Relaxed point defects in BiSbO4 (Pnna)

Each is one defect in a periodic cell, named by the atoms that it adds and removes. Nearby atoms may have rearranged, and its site needn't be the most stable one. Unless it was free, the lattice is the bulk crystal's, which may come from another functional.

One interstitial Bi atom (Bi17O64Sb16, charge +3), loosely relaxed in r2SCAN:
97
Lattice="11.2003 0 0 5.6002 0 -9.7818 0 11.7939 0" pbc="T T T"
O 13.345 9.614 -9.661
O 9.394 2.395 -9.585
O 7.769 9.416 -9.63
O 15.048 2.309 -9.528
O 11.766 7.084 -9.37
O 6.178 7.032 -9.344
O 7.967 4.775 -9.247
O 13.554 4.879 -9.165
Bi 8.925 11.059 -8.856
Bi 9.917 5.896 -8.66
Bi 11.124 1.174 -8.598
Sb 13.497 3.045 -8.576
Bi 15.571 5.892 -8.592
Sb 7.714 2.951 -8.533
Sb 6.214 8.801 -8.517
Sb 11.884 8.858 -8.539
Bi 15.299 11.74 -8.469
O 7.728 1.099 -7.856
O 13.302 1.14 -7.912
O 6.099 10.669 -7.862
O 11.644 3.231 -7.701
O 11.602 10.633 -7.746
O 6.134 3.632 -7.557
O 4.662 8.149 -7.501
O 10.281 8.156 -7.522
O 8.965 3.589 -7.09
O 14.553 3.664 -7.062
O 7.476 8.141 -7.129
O 13.108 8.184 -7.126
O 4.953 1.104 -6.811
O 8.772 10.572 -6.847
O 14.409 10.657 -6.831
O 10.488 1.057 -6.549
Bi 6.854 0.061 -6.148
Sb 4.941 2.964 -6.093
Bi 7.157 5.836 -6.059
Sb 9.079 8.8 -6.071
Sb 3.506 8.853 -6.071
Sb 10.505 2.948 -5.985
Bi 12.769 5.953 -6.042
Bi 12.465 11.469 -5.964
O 10.815 4.79 -5.455
O 5.198 4.792 -5.424
O 8.997 7.008 -5.309
O 3.378 7.064 -5.288
O 6.581 2.301 -5.133
O 12.18 2.31 -5.095
O 5.032 9.588 -5.064
O 10.635 9.598 -5.096
O 7.86 9.575 -4.682
O 13.377 9.599 -4.738
O 3.793 2.339 -4.598
O 9.381 2.347 -4.506
O 6.21 7.026 -4.485
O 11.765 7.067 -4.493
O 8.021 4.771 -4.386
O 13.593 4.828 -4.392
Bi 9.649 0.011 -3.699
Sb 2.123 3.016 -3.684
Bi 4.368 5.85 -3.739
Bi 9.96 5.844 -3.745
Sb 6.324 8.829 -3.713
Sb 11.849 8.854 -3.668
Sb 7.716 2.986 -3.629
Bi 4.107 0.041 -3.523
O 7.766 1.103 -2.986
O 11.617 10.714 -3.028
O 2.22 1.179 -2.896
O 6.015 10.611 -2.898
O 6.11 3.73 -2.757
O 11.74 3.719 -2.683
O 4.749 8.125 -2.673
O 10.302 8.169 -2.624
O 1.899 8.143 -2.315
O 7.512 8.153 -2.254
O 3.306 3.746 -2.238
O 8.892 3.668 -2.152
O 10.561 1.17 -2.037
O 8.868 10.657 -1.999
O 5.022 1.18 -1.927
O 3.213 10.637 -1.921
Bi 1.166 0.099 -1.388
Bi 7.002 11.682 -1.378
Sb 10.535 3.005 -1.26
Sb 4.907 3.07 -1.349
Sb 3.498 8.773 -1.343
Bi 1.517 5.817 -1.159
Sb 9.084 8.849 -1.207
Bi 7.168 5.932 -1.145
O 5.193 4.831 -0.548
O 10.761 4.799 -0.504
O 3.387 7.007 -0.498
O 8.989 7.065 -0.387
O 0.983 2.325 -0.293
O 6.66 2.472 -0.33
O 4.876 9.564 -0.095
O 10.568 9.579 -0.118

One interstitial Bi atom (Bi17O64Sb16, charge +4, atomic moments summing to 0.9 μB), loosely relaxed in r2SCAN:
97
Lattice="11.2003 0 0 5.6002 0 -9.7818 0 11.7939 0" pbc="T T T"
O 11.764 2.289 -9.588
O 10.253 9.539 -9.597
O 15.878 9.508 -9.572
O 6.078 2.644 -9.454
O 5.978 7.022 -9.318
O 11.664 7.049 -9.298
O 7.692 4.745 -9.212
O 13.354 4.853 -9.227
Bi 9.706 5.983 -8.677
Sb 7.954 2.844 -8.576
Sb 13.325 2.976 -8.609
Bi 5.569 4.641 -8.584
Sb 6.307 8.846 -8.578
Sb 11.839 8.896 -8.615
Bi 15.535 0.01 -8.466
Bi 9.999 11.792 -8.533
Bi 14.659 6.658 -8.285
O 7.978 1.03 -7.955
O 13.609 1.168 -7.87
O 6.197 10.628 -7.773
O 11.821 10.672 -7.798
O 15.049 3.542 -7.563
O 9.477 3.598 -7.612
O 7.786 8.082 -7.5
O 13.426 8.247 -7.54
O 4.929 8.145 -7.213
O 10.617 8.128 -7.204
O 12.215 3.582 -7.05
O 6.651 3.468 -7.049
O 9.016 10.637 -6.949
O 5.218 1.094 -6.811
O 10.791 1.108 -6.849
O 14.613 10.691 -6.847
Bi 12.745 0.107 -6.188
Bi 7.186 11.764 -6.197
Sb 10.558 2.902 -6.092
Sb 9.103 8.846 -6.145
Sb 4.912 2.836 -5.978
Bi 12.387 5.816 -5.977
Bi 6.979 6.044 -5.976
Sb 3.511 8.927 -5.998
O 5.035 4.723 -5.409
O 8.873 7.028 -5.388
O 3.238 7.051 -5.449
O 10.584 4.737 -5.322
O 8.903 2.246 -5.213
O 3.302 2.167 -5.123
O 7.505 9.526 -5.121
O 13.082 9.541 -5.08
O 11.749 2.184 -4.66
O 10.28 9.508 -4.688
O 6.136 2.171 -4.603
O 4.741 9.562 -4.645
O 13.428 4.731 -4.454
O 7.786 4.794 -4.411
O 6.033 7.081 -4.42
O 11.634 6.984 -4.316
Bi 4.106 5.857 -3.812
Sb 2.127 2.898 -3.661
Sb 7.733 2.925 -3.728
Bi 9.644 5.886 -3.692
Sb 11.863 8.85 -3.696
Bi 9.973 0.05 -3.619
Bi 4.387 0.054 -3.603
Sb 6.343 8.873 -3.631
O 2.411 1.088 -2.951
O 8.051 1.147 -2.961
O 9.397 3.577 -2.853
O 11.796 10.64 -2.886
O 6.242 10.684 -2.877
O 3.807 3.572 -2.761
O 7.904 8.132 -2.683
O 2.21 8.108 -2.641
O 12.175 3.618 -2.256
O 5.073 8.116 -2.257
O 6.602 3.624 -2.233
O 10.704 8.105 -2.202
O 3.404 10.638 -2.046
O 9.035 10.696 -2.027
O 5.232 1.124 -1.936
O 10.83 1.1 -1.907
Sb 10.514 2.932 -1.391
Bi 1.212 6.34 -1.433
Bi 7.181 0.079 -1.294
Sb 4.969 2.953 -1.272
Sb 3.532 8.845 -1.276
Sb 9.095 8.905 -1.275
Bi 1.585 11.741 -1.314
Bi 6.872 5.869 -1.189
O 10.453 4.826 -0.768
O 4.972 4.805 -0.537
O 3.181 7.034 -0.544
O 8.782 7.132 -0.499
O 3.384 2.234 -0.31
O 8.984 2.336 -0.262
O 1.889 9.476 -0.255
O 7.48 9.557 -0.237

One interstitial Sb atom (Bi16O64Sb17, charge +5), loosely relaxed in r2SCAN:
97
Lattice="11.2003 0 0 5.6002 0 -9.7818 0 11.7939 0" pbc="T T T"
O 9.26 2.15 -9.766
O 12.053 2.214 -9.767
O 14.934 2.169 -9.713
O 7.895 9.541 -9.552
O 13.399 9.535 -9.631
O 7.919 4.674 -9.29
O 13.626 4.722 -9.276
O 6.206 7.012 -9.331
O 11.726 6.966 -9.267
Bi 9.46 11.231 -8.731
Sb 10.645 2.821 -8.562
Sb 7.493 2.91 -8.587
Bi 15.556 5.889 -8.587
Sb 11.909 8.832 -8.576
Sb 13.621 2.928 -8.518
Bi 9.731 6.181 -8.55
Sb 6.285 8.83 -8.549
Bi 15.377 11.719 -8.492
O 11.555 10.678 -7.951
O 7.813 1.148 -7.838
O 6.072 10.642 -7.802
O 13.529 1.139 -7.745
O 10.265 8.21 -7.56
O 4.697 8.161 -7.523
O 9.269 3.582 -7.356
O 11.987 3.617 -7.401
O 6.254 3.682 -7.348
O 14.75 3.702 -7.157
O 7.534 8.125 -7.173
O 10.644 1.406 -7.147
O 13.074 8.203 -7.128
O 5.061 1.147 -6.876
O 14.408 10.651 -6.878
O 8.844 10.631 -6.825
Bi 12.496 11.649 -6.28
Bi 6.912 0.016 -6.17
Bi 12.686 5.958 -6.055
Sb 9.061 8.824 -6.061
Sb 3.5 8.859 -6.107
Sb 4.944 2.929 -6.007
Bi 7.037 5.861 -6.012
Sb 10.522 2.928 -5.772
O 3.36 7.027 -5.385
O 8.99 6.985 -5.376
O 5.197 4.729 -5.266
O 10.777 4.752 -5.303
O 10.628 9.548 -5.113
O 5.015 9.573 -5.06
O 12.062 2.106 -4.961
O 6.459 2.197 -4.953
O 9.186 2.121 -4.711
O 7.825 9.551 -4.682
O 13.415 9.597 -4.736
O 3.696 2.262 -4.641
O 8.045 4.648 -4.524
O 13.561 4.72 -4.513
O 6.176 7.007 -4.398
O 11.764 7.02 -4.419
Sb 13.292 2.966 -3.677
Bi 4.243 5.94 -3.747
Bi 9.859 5.951 -3.701
Sb 6.286 8.838 -3.67
Sb 11.875 8.864 -3.703
Sb 7.696 2.937 -3.619
Bi 4.059 11.682 -3.645
Bi 9.635 11.676 -3.614
O 11.612 10.687 -3.008
O 6.017 10.644 -2.927
O 2.317 1.223 -2.774
O 7.846 1.167 -2.773
O 11.766 3.717 -2.664
O 4.675 8.173 -2.675
O 10.269 8.196 -2.669
O 6.201 3.792 -2.602
O 8.968 3.719 -2.302
O 3.296 3.827 -2.309
O 1.85 8.177 -2.262
O 7.491 8.124 -2.228
O 5.088 1.139 -2.123
O 10.646 1.167 -2.147
O 3.23 10.679 -1.925
O 8.83 10.653 -1.908
Sb 4.81 2.944 -1.591
Bi 1.221 0.009 -1.356
Sb 10.495 2.953 -1.33
Sb 3.447 8.828 -1.302
Bi 6.919 11.676 -1.281
Bi 1.438 5.801 -1.176
Sb 9.101 8.83 -1.21
Bi 7.156 5.934 -1.09
O 3.388 6.983 -0.558
O 10.774 4.698 -0.444
O 8.979 6.992 -0.446
O 0.831 2.223 -0.251
O 4.967 9.5 -0.176
O 10.629 9.54 -0.163
O 5.063 4.352 -0.121

One interstitial Sb atom (Bi16O64Sb17, charge +3), loosely relaxed in r2SCAN:
97
Lattice="11.2003 0 0 5.6002 0 -9.7818 0 11.7939 0" pbc="T T T"
O 11.754 2.259 -9.578
O 10.3 9.522 -9.612
O 15.904 9.548 -9.607
O 6.047 2.672 -9.395
O 5.991 7.088 -9.381
O 13.36 4.791 -9.259
O 11.667 7.019 -9.29
O 7.625 4.731 -9.168
Bi 9.72 5.982 -8.661
Sb 13.334 2.938 -8.604
Sb 5.592 4.557 -8.563
Sb 6.307 8.847 -8.585
Sb 11.867 8.863 -8.589
Sb 7.949 2.834 -8.54
Bi 10.001 11.763 -8.524
Bi 15.531 11.791 -8.464
Bi 14.725 6.552 -8.277
O 7.976 1.01 -7.949
O 13.585 1.118 -7.879
O 6.189 10.619 -7.759
O 11.802 10.641 -7.767
O 15.079 3.469 -7.602
O 9.479 3.586 -7.596
O 7.773 8.081 -7.486
O 13.414 8.215 -7.5
O 4.929 8.137 -7.227
O 10.593 8.094 -7.221
O 6.641 3.438 -7.052
O 12.227 3.559 -7.047
O 9.009 10.618 -6.95
O 14.599 10.67 -6.859
O 5.209 1.058 -6.785
O 10.788 1.093 -6.842
Bi 12.743 0.077 -6.18
Bi 7.18 11.751 -6.187
Sb 10.567 2.889 -6.083
Sb 9.099 8.828 -6.14
Sb 4.915 2.822 -5.989
Bi 12.416 5.812 -5.971
Bi 6.956 6.002 -6.014
Sb 3.505 8.899 -6.019
O 5.021 4.702 -5.394
O 3.241 7.042 -5.405
O 8.865 7.021 -5.382
O 10.597 4.727 -5.321
O 8.924 2.227 -5.188
O 3.304 2.162 -5.118
O 7.525 9.526 -5.095
O 13.115 9.543 -5.036
O 11.753 2.173 -4.651
O 10.309 9.514 -4.717
O 4.757 9.557 -4.681
O 6.138 2.158 -4.605
O 13.425 4.724 -4.426
O 7.785 4.774 -4.415
O 6.027 7.063 -4.44
O 11.631 6.986 -4.338
Bi 4.124 5.848 -3.791
Sb 2.13 2.884 -3.653
Sb 7.732 2.916 -3.724
Bi 9.645 5.889 -3.701
Sb 11.865 8.837 -3.685
Bi 4.383 0.035 -3.609
Bi 9.97 0.036 -3.603
Sb 6.332 8.849 -3.64
O 2.409 1.066 -2.957
O 8.042 1.132 -2.957
O 11.783 10.622 -2.858
O 6.224 10.657 -2.869
O 9.375 3.583 -2.815
O 3.802 3.549 -2.744
O 7.867 8.108 -2.654
O 2.18 8.096 -2.592
O 5.038 8.097 -2.283
O 6.589 3.601 -2.229
O 12.178 3.572 -2.233
O 10.66 8.09 -2.243
O 3.402 10.623 -2.053
O 9.006 10.666 -2.043
O 5.216 1.103 -1.928
O 10.826 1.09 -1.885
Sb 10.501 2.927 -1.367
Bi 1.222 6.284 -1.381
Bi 7.172 0.056 -1.293
Sb 4.962 2.933 -1.257
Sb 3.531 8.836 -1.261
Sb 9.094 8.878 -1.263
Bi 1.591 11.731 -1.307
Bi 6.891 5.838 -1.178
O 10.515 4.774 -0.667
O 4.964 4.786 -0.528
O 3.192 7.025 -0.519
O 8.8 7.1 -0.491
O 3.363 2.233 -0.293
O 8.967 2.277 -0.268
O 1.941 9.522 -0.211
O 7.502 9.544 -0.205

One interstitial Sb atom (Bi16O64Sb17, charge +4, atomic moments summing to 0.8 μB), loosely relaxed in r2SCAN:
97
Lattice="11.2003 0 0 5.6002 0 -9.7818 0 11.7939 0" pbc="T T T"
O 11.752 2.265 -9.586
O 10.275 9.51 -9.588
O 15.884 9.511 -9.573
O 6.061 2.595 -9.42
O 5.941 7.034 -9.288
O 11.634 7.03 -9.308
O 7.558 4.707 -9.151
O 13.36 4.825 -9.22
Bi 9.726 6.012 -8.662
Sb 7.996 2.819 -8.552
Sb 13.312 2.958 -8.622
Sb 5.585 4.394 -8.589
Sb 6.311 8.852 -8.569
Sb 11.875 8.862 -8.595
Bi 10.014 11.75 -8.519
Bi 15.534 11.792 -8.455
Bi 14.834 6.6 -8.312
O 7.991 1.017 -7.931
O 13.618 1.166 -7.859
O 6.204 10.634 -7.768
O 11.825 10.642 -7.775
O 15.141 3.509 -7.625
O 9.492 3.601 -7.601
O 7.794 8.082 -7.508
O 13.458 8.18 -7.545
O 10.617 8.095 -7.206
O 4.956 8.156 -7.186
O 6.609 3.465 -7.075
O 12.245 3.559 -7.039
O 9.021 10.623 -6.936
O 14.602 10.671 -6.854
O 5.212 1.078 -6.783
O 10.803 1.101 -6.846
Bi 12.754 0.097 -6.179
Bi 7.183 11.747 -6.176
Sb 10.575 2.895 -6.08
Sb 9.103 8.827 -6.143
Bi 12.43 5.82 -5.983
Bi 6.937 6.025 -6.009
Sb 3.501 8.9 -6.009
Sb 4.905 2.821 -5.946
O 5.012 4.701 -5.383
O 3.246 7.035 -5.418
O 8.854 7.009 -5.411
O 10.603 4.732 -5.334
O 8.921 2.239 -5.198
O 3.278 2.174 -5.125
O 7.506 9.513 -5.117
O 13.087 9.53 -5.071
O 4.736 9.549 -4.653
O 10.282 9.49 -4.689
O 6.149 2.152 -4.602
O 11.744 2.177 -4.637
O 13.414 4.731 -4.417
O 7.787 4.773 -4.444
O 6.028 7.058 -4.416
O 11.627 6.986 -4.342
Bi 4.106 5.855 -3.776
Sb 7.738 2.923 -3.728
Bi 9.64 5.891 -3.729
Sb 11.867 8.831 -3.692
Bi 4.378 0.026 -3.598
Bi 9.968 0.019 -3.623
Sb 2.115 2.896 -3.639
Sb 6.333 8.851 -3.635
O 8.061 1.145 -2.955
O 2.405 1.081 -2.943
O 11.793 10.623 -2.883
O 6.233 10.666 -2.879
O 3.798 3.556 -2.751
O 9.373 3.607 -2.816
O 7.889 8.118 -2.672
O 2.194 8.083 -2.614
O 5.052 8.097 -2.264
O 6.595 3.611 -2.236
O 12.15 3.601 -2.222
O 10.697 8.091 -2.204
O 3.401 10.622 -2.038
O 9.024 10.674 -2.033
O 5.227 1.111 -1.937
O 10.822 1.077 -1.908
Sb 10.485 2.901 -1.395
Bi 1.169 6.337 -1.373
Bi 7.178 0.064 -1.301
Sb 4.968 2.94 -1.272
Sb 3.532 8.828 -1.262
Sb 9.092 8.885 -1.268
Bi 1.58 11.723 -1.313
Bi 6.89 5.841 -1.17
O 10.462 4.745 -0.597
O 4.962 4.786 -0.525
O 3.155 7.016 -0.523
O 8.791 7.107 -0.5
O 3.372 2.23 -0.315
O 8.965 2.286 -0.269
O 1.9 9.478 -0.242
O 7.489 9.542 -0.224

O in place of one Bi atom (Bi15O65Sb16, charge +1), loosely relaxed in r2SCAN:
96
Lattice="11.2003 0 0 5.6002 0 -9.7818 0 11.7939 0" pbc="T T T"
O 6.298 2.221 -9.77
O 14.727 2.197 -9.781
O 10.426 9.593 -9.772
O 11.883 2.217 -9.713
O 16.08 9.597 -9.684
O 7.904 4.721 -9.369
O 13.501 4.744 -9.376
O 6.076 6.957 -9.367
O 11.662 7.06 -9.316
Bi 9.87 0.283 -8.648
Bi 15.367 5.84 -8.628
Bi 9.771 5.897 -8.632
Sb 6.307 8.717 -8.616
Sb 11.846 8.875 -8.552
Sb 7.685 2.94 -8.548
Sb 13.303 2.965 -8.548
Bi 15.424 0.22 -8.435
O 7.973 1.117 -7.928
O 13.503 1.13 -7.803
O 11.612 10.643 -7.722
O 6.34 10.575 -7.552
O 9.163 3.658 -7.366
O 14.769 3.668 -7.372
O 13.248 8.144 -7.352
O 6.376 3.696 -7.284
O 11.961 3.687 -7.295
O 7.649 8.039 -7.333
O 10.409 8.13 -7.336
O 4.897 8.153 -7.326
O 8.669 10.523 -7.189
O 5.163 1.204 -6.895
O 10.706 1.157 -6.89
O 14.532 10.684 -6.897
O 7.395 11.06 -6.808
Bi 12.613 11.743 -6.16
Sb 4.943 2.933 -6.087
Sb 10.514 2.955 -6.095
Sb 9.048 8.736 -6.063
Sb 14.672 8.869 -6.135
Bi 6.97 5.848 -6.035
Bi 12.573 5.921 -6.049
O 3.272 7.06 -5.361
O 5.079 4.767 -5.339
O 10.701 4.754 -5.308
O 8.874 6.97 -5.299
O 13.192 9.58 -4.963
O 3.509 2.224 -4.929
O 9.152 2.238 -4.86
O 11.931 2.221 -4.889
O 7.663 9.537 -4.898
O 10.389 9.574 -4.906
O 6.247 2.257 -4.752
O 4.785 9.529 -4.809
O 13.49 4.766 -4.456
O 11.646 7.064 -4.454
O 7.902 4.743 -4.431
O 6.085 7.034 -4.439
Bi 4.302 0.03 -3.658
Sb 2.121 2.947 -3.689
Sb 7.71 2.933 -3.663
Bi 9.79 5.844 -3.689
Bi 4.169 5.93 -3.75
Sb 6.271 8.84 -3.664
Sb 11.866 8.858 -3.676
Bi 9.717 0.038 -3.643
O 11.67 10.673 -2.952
O 2.351 1.153 -2.91
O 6.11 10.634 -2.867
O 7.929 1.165 -2.821
O 3.579 3.681 -2.489
O 9.166 3.673 -2.469
O 2.081 8.127 -2.492
O 6.412 3.7 -2.369
O 11.976 3.667 -2.421
O 4.899 8.085 -2.399
O 7.684 8.154 -2.45
O 10.476 8.156 -2.404
O 10.716 1.155 -2.058
O 3.304 10.646 -2.054
O 5.13 1.15 -1.984
O 8.921 10.676 -1.955
Bi 1.407 11.793 -1.362
Bi 7.018 11.758 -1.261
Sb 10.517 2.933 -1.244
Sb 4.95 2.972 -1.249
Bi 1.406 5.842 -1.199
Bi 6.97 5.955 -1.158
Sb 3.485 8.855 -1.242
Sb 9.094 8.872 -1.181
O 10.697 4.734 -0.452
O 5.101 4.769 -0.442
O 3.251 7.054 -0.438
O 8.879 7.064 -0.42
O 3.527 2.253 -0.05
O 2.011 9.544 -0.04
O 7.628 9.583 -0.007

O in place of one Bi atom (Bi15O65Sb16, charge -1), loosely relaxed in r2SCAN:
96
Lattice="11.2003 0 0 5.6002 0 -9.7818 0 11.7939 0" pbc="T T T"
O 7.798 9.514 -9.671
O 9.328 2.299 -9.631
O 14.896 2.261 -9.62
O 13.376 9.589 -9.604
O 6.181 6.969 -9.354
O 7.972 4.745 -9.333
O 13.574 4.762 -9.311
O 11.758 7.036 -9.306
Sb 7.697 2.958 -8.552
Bi 15.496 5.81 -8.619
Bi 9.875 5.88 -8.636
Sb 6.311 8.762 -8.6
Sb 11.845 8.877 -8.565
Bi 9.547 0.211 -8.519
Sb 13.317 2.961 -8.546
Bi 15.39 0.162 -8.403
O 7.791 1.187 -7.862
O 13.419 1.102 -7.842
O 6.338 10.645 -7.817
O 11.539 10.647 -7.784
O 6.202 3.709 -7.493
O 11.809 3.671 -7.479
O 4.735 8.16 -7.498
O 10.251 8.182 -7.533
O 9.018 3.704 -7.185
O 14.622 3.67 -7.195
O 7.503 8.089 -7.16
O 13.097 8.169 -7.175
O 10.6 1.14 -6.887
O 8.557 10.614 -6.9
O 14.457 10.661 -6.878
O 4.976 1.153 -6.801
O 7.107 10.783 -6.623
Bi 12.508 11.712 -6.208
Sb 4.96 2.926 -6.1
Sb 10.51 2.955 -6.108
Bi 7.089 5.816 -6.053
Sb 9.045 8.77 -6.068
Sb 14.678 8.857 -6.119
Bi 12.687 5.885 -6.048
O 5.148 4.776 -5.393
O 9.005 6.941 -5.374
O 10.786 4.749 -5.341
O 3.352 7.038 -5.342
O 12.099 2.266 -5.082
O 10.57 9.577 -5.113
O 6.467 2.303 -4.985
O 4.945 9.53 -4.984
O 13.339 9.586 -4.797
O 3.694 2.297 -4.702
O 9.319 2.283 -4.674
O 7.921 9.423 -4.582
O 11.736 7.045 -4.461
O 7.983 4.757 -4.404
O 13.559 4.778 -4.414
O 6.194 7.008 -4.437
Sb 7.71 2.945 -3.658
Sb 2.124 2.955 -3.678
Bi 9.889 5.836 -3.718
Bi 4.298 5.881 -3.745
Sb 6.289 8.837 -3.668
Sb 11.854 8.864 -3.699
Bi 4.213 11.79 -3.682
Bi 9.583 11.782 -3.637
O 11.585 10.673 -2.982
O 2.259 1.134 -2.924
O 6.056 10.647 -2.913
O 7.84 1.163 -2.803
O 6.236 3.726 -2.569
O 11.815 3.69 -2.617
O 4.732 8.114 -2.611
O 10.293 8.192 -2.607
O 3.413 3.691 -2.301
O 9.014 3.69 -2.3
O 1.911 8.157 -2.326
O 7.479 8.172 -2.2
O 10.634 1.142 -2.071
O 3.241 10.641 -2.056
O 5.051 1.149 -2.014
O 8.839 10.687 -1.907
Bi 1.307 11.775 -1.377
Sb 10.521 2.944 -1.266
Sb 4.945 2.977 -1.253
Sb 3.489 8.852 -1.255
Bi 1.508 5.84 -1.197
Sb 9.075 8.87 -1.176
Bi 6.885 11.743 -1.236
Bi 7.088 5.922 -1.145
O 5.175 4.777 -0.471
O 10.765 4.752 -0.499
O 3.361 7.017 -0.481
O 8.98 7.043 -0.412
O 0.881 2.283 -0.214
O 6.497 2.279 -0.169
O 5.006 9.56 -0.203
O 10.619 9.573 -0.103

O in place of one Bi atom (Bi15O65Sb16, charge -3), loosely relaxed in r2SCAN:
96
Lattice="11.2003 0 0 5.6002 0 -9.7818 0 11.7939 0" pbc="T T T"
O 9.218 2.301 -9.771
O 10.408 9.52 -9.773
O 14.802 2.279 -9.747
O 11.701 7.039 -9.376
O 6.09 7.056 -9.352
O 7.914 4.754 -9.346
O 13.522 4.774 -9.328
Sb 7.72 2.931 -8.556
Sb 13.35 2.949 -8.559
Bi 9.806 5.884 -8.65
Bi 15.421 5.891 -8.638
Sb 11.876 8.849 -8.594
Sb 6.269 8.875 -8.556
Bi 9.555 0.054 -8.451
Bi 15.671 0.002 -8.361
O 13.484 1.148 -7.82
O 7.849 1.189 -7.811
O 6.133 10.582 -7.753
O 11.7 10.632 -7.822
O 6.309 3.724 -7.389
O 11.904 3.701 -7.409
O 7.667 8.068 -7.359
O 13.278 8.106 -7.382
O 9.12 3.73 -7.315
O 14.713 3.706 -7.294
O 10.521 8.033 -7.341
O 4.861 8.075 -7.319
O 8.953 10.551 -6.963
O 10.667 1.159 -6.91
O 14.506 10.631 -6.916
O 5.034 1.153 -6.757
Bi 12.591 11.791 -6.261
Sb 9.12 8.844 -6.219
Sb 4.965 2.933 -6.115
Sb 10.521 2.969 -6.146
Bi 6.997 5.921 -6.071
Bi 12.613 5.909 -6.092
Sb 14.678 8.844 -6.131
O 5.104 4.793 -5.382
O 10.719 4.79 -5.376
O 3.272 7.045 -5.33
O 8.853 7.109 -5.308
O 12.016 2.282 -5.004
O 13.201 9.546 -4.968
O 6.353 2.331 -4.85
O 10.407 9.553 -4.899
O 3.599 2.295 -4.82
O 9.227 2.321 -4.809
O 4.767 9.53 -4.788
O 7.649 9.54 -4.828
O 7.61 11.021 -4.732
O 7.92 4.809 -4.458
O 13.504 4.78 -4.462
O 6.077 7.077 -4.475
O 11.68 7.058 -4.505
Bi 9.566 11.776 -3.853
Bi 4.195 5.866 -3.752
Bi 9.817 5.918 -3.756
Bi 4.301 0.023 -3.665
Sb 2.121 2.959 -3.691
Sb 7.72 2.991 -3.676
Sb 11.861 8.856 -3.697
Sb 6.187 8.833 -3.585
O 2.321 1.152 -2.929
O 11.641 10.626 -2.933
O 7.929 1.223 -2.83
O 5.968 10.553 -2.677
O 6.318 3.75 -2.474
O 11.904 3.709 -2.527
O 2.037 8.099 -2.479
O 10.426 8.097 -2.499
O 3.511 3.708 -2.431
O 9.093 3.753 -2.41
O 4.82 8.029 -2.408
O 7.626 8.085 -2.448
O 10.675 1.178 -2.079
O 3.256 10.628 -2.106
O 8.848 10.63 -2.081
O 5.143 1.166 -2.024
Bi 1.315 0.015 -1.391
Sb 10.515 2.942 -1.269
Sb 9.068 8.854 -1.258
Bi 7.05 0.019 -1.244
Sb 4.941 2.97 -1.248
Bi 1.405 5.899 -1.158
Bi 7.031 5.887 -1.174
Sb 3.443 8.861 -1.242
O 5.119 4.784 -0.474
O 10.719 4.762 -0.473
O 8.9 7.045 -0.456
O 3.259 7.05 -0.435
O 0.794 2.284 -0.101
O 6.426 2.289 -0.09
O 2.02 9.559 -0.061
O 7.618 9.555 -0.069
O 10.429 9.531 -0.04

O in place of one Bi atom (Bi15O65Sb16, charge -5), loosely relaxed in r2SCAN:
96
Lattice="11.2003 0 0 5.6002 0 -9.7818 0 11.7939 0" pbc="T T T"
O 11.943 2.243 -9.769
O 13.263 9.552 -9.751
O 6.316 2.277 -9.748
O 7.686 9.516 -9.727
O 7.904 4.745 -9.339
O 13.491 4.764 -9.337
O 6.099 7.045 -9.337
O 11.713 7.025 -9.329
Bi 9.804 5.907 -8.652
Bi 15.403 5.883 -8.655
Sb 7.742 2.913 -8.559
Sb 13.335 2.934 -8.566
Sb 6.254 8.876 -8.55
Sb 11.862 8.858 -8.559
Bi 15.694 0.028 -8.368
Bi 9.495 11.761 -8.363
O 13.511 1.159 -7.768
O 11.68 10.634 -7.766
O 7.871 1.208 -7.743
O 6.111 10.581 -7.73
O 9.185 3.715 -7.363
O 14.774 3.728 -7.417
O 4.804 8.071 -7.367
O 10.414 8.068 -7.418
O 6.397 3.711 -7.296
O 11.958 3.681 -7.333
O 7.589 8.085 -7.277
O 13.231 8.114 -7.316
O 10.668 1.136 -6.899
O 14.525 10.655 -6.902
O 5.08 1.191 -6.727
O 8.917 10.601 -6.727
Bi 12.598 11.792 -6.184
Sb 10.512 2.935 -6.124
Sb 4.921 3.012 -6.148
Bi 7.001 5.899 -6.1
Sb 9.073 8.79 -6.136
Sb 14.688 8.859 -6.119
Bi 12.602 5.898 -6.041
O 5.033 4.872 -5.462
O 8.969 6.92 -5.462
O 10.727 4.732 -5.313
O 3.275 7.064 -5.305
O 3.474 2.348 -5.01
O 10.537 9.454 -5.015
O 7.046 0.01 -4.867
O 9.095 2.276 -4.894
O 11.944 2.262 -4.941
O 4.929 9.52 -4.919
O 13.267 9.535 -4.924
O 6.118 2.493 -4.642
O 7.897 9.288 -4.617
O 7.884 4.776 -4.458
O 6.121 7.013 -4.45
O 13.501 4.785 -4.436
O 11.7 7.011 -4.436
Bi 5.099 0.207 -4.238
Bi 8.981 11.617 -4.162
Sb 2.132 2.934 -3.69
Bi 4.211 5.899 -3.74
Bi 9.792 5.891 -3.743
Sb 11.868 8.86 -3.685
Sb 7.727 2.985 -3.626
Sb 6.273 8.809 -3.627
O 2.368 1.179 -2.985
O 11.621 10.617 -2.982
O 7.957 1.283 -2.685
O 6.043 10.521 -2.712
O 3.618 3.687 -2.522
O 9.188 3.763 -2.488
O 4.795 8.04 -2.501
O 10.364 8.115 -2.531
O 12.001 3.728 -2.44
O 1.984 8.065 -2.424
O 6.437 3.757 -2.332
O 7.542 8.047 -2.305
O 5.231 1.176 -2.102
O 10.719 1.2 -2.116
O 3.266 10.591 -2.1
O 8.765 10.629 -2.076
Bi 1.404 -0.001 -1.54
Sb 4.952 2.923 -1.266
Sb 10.539 2.897 -1.281
Sb 3.454 8.895 -1.272
Sb 9.043 8.871 -1.256
Bi 1.4 5.892 -1.165
Bi 6.999 5.895 -1.165
Bi 6.979 11.792 -1.184
O 5.094 4.75 -0.456
O 10.707 4.746 -0.478
O 3.297 7.046 -0.473
O 8.907 7.041 -0.454
O 3.565 2.254 -0.057
O 10.438 9.537 -0.054
O 9.138 2.27 -0.021
O 4.872 9.52 -0.03
